Relaxed crystal structures

Li3CuTe2 (Ibam), relaxed in r2SCAN:
{"group": "Ibam", "cell": {"a": 6.389, "b": 12.742, "c": 6.369}, "sites": [["Cu", "4a", 0, 0, 0.25], ["Li", "4b", 0.5, 0, 0.25], ["Li", "8g", 0, 0.2476, 0.25], ["Te", "8j", 0.2409, 0.1206, 0]]}

Li3AgTe2 (Ibam), relaxed in r2SCAN:
{"group": "Ibam", "cell": {"a": 6.551, "b": 13.092, "c": 6.53}, "sites": [["Ag", "4a", 0, 0, 0.25], ["Li", "4b", 0.5, 0, 0.25], ["Li", "8g", 0, 0.2416, 0.25], ["Te", "8j", 0.2615, 0.1285, 0]]}

Li2Po (Fm-3m), relaxed in r2SCAN:
{"group": "Fm-3m", "cell": {"a": 6.709}, "sites": [["Po", "4a", 0, 0, 0], ["Li", "8c", 0.25, 0.25, 0.25]]}

Li3AgTe2 (Pn-3m), relaxed in r2SCAN:
{"group": "Pn-3m", "origin": 1, "cell": {"a": 6.571}, "sites": [["Ag", "2a", 0, 0, 0], ["Te", "4b", 0.25, 0.25, 0.25], ["Li", "6d", 0, 0.5, 0.5]]}

Li3AgTe2 (Cmcm), relaxed in r2SCAN:
{"group": "Cmcm", "cell": {"a": 13.075, "b": 13.107, "c": 6.551}, "sites": [["Ag", "8e", 0.1193, 0, 0], ["Li", "8e", 0.3732, 0, 0], ["Li", "16h", 0.1262, 0.2495, -0.0084], ["Te", "4c", 0, 0.1373, 0.25], ["Te", "4c", 0, 0.6244, 0.25], ["Te", "8g", 0.2472, 0.3727, 0.25]]}

Li3AuTe2 (Ibam), relaxed in r2SCAN:
{"group": "Ibam", "cell": {"a": 6.494, "b": 12.907, "c": 6.556}, "sites": [["Au", "4a", 0, 0, 0.25], ["Li", "4b", 0.5, 0, 0.25], ["Li", "8g", 0, 0.2358, 0.25], ["Te", "8j", 0.2629, 0.1277, 0]]}

Li3AgTe2 (I-42d), relaxed in r2SCAN:
{"group": "I-42d", "cell": {"a": 6.544, "c": 13.099}, "sites": [["Ag", "4a", 0, 0, 0], ["Li", "4b", 0, 0, 0.5], ["Li", "8c", 0, 0, 0.2415], ["Te", "8d", 0.2611, 0.25, 0.125]]}

Li3AgTe2 (Ia-3), relaxed in r2SCAN:
{"group": "Ia-3", "cell": {"a": 13.086}, "sites": [["Li", "48e", 0.1279, 0.1163, 0.3731], ["Ag", "16c", 0.1291, 0.1291, 0.1291], ["Te", "8a", 0, 0, 0], ["Te", "24d", 0.2587, 0, 0.25]]}
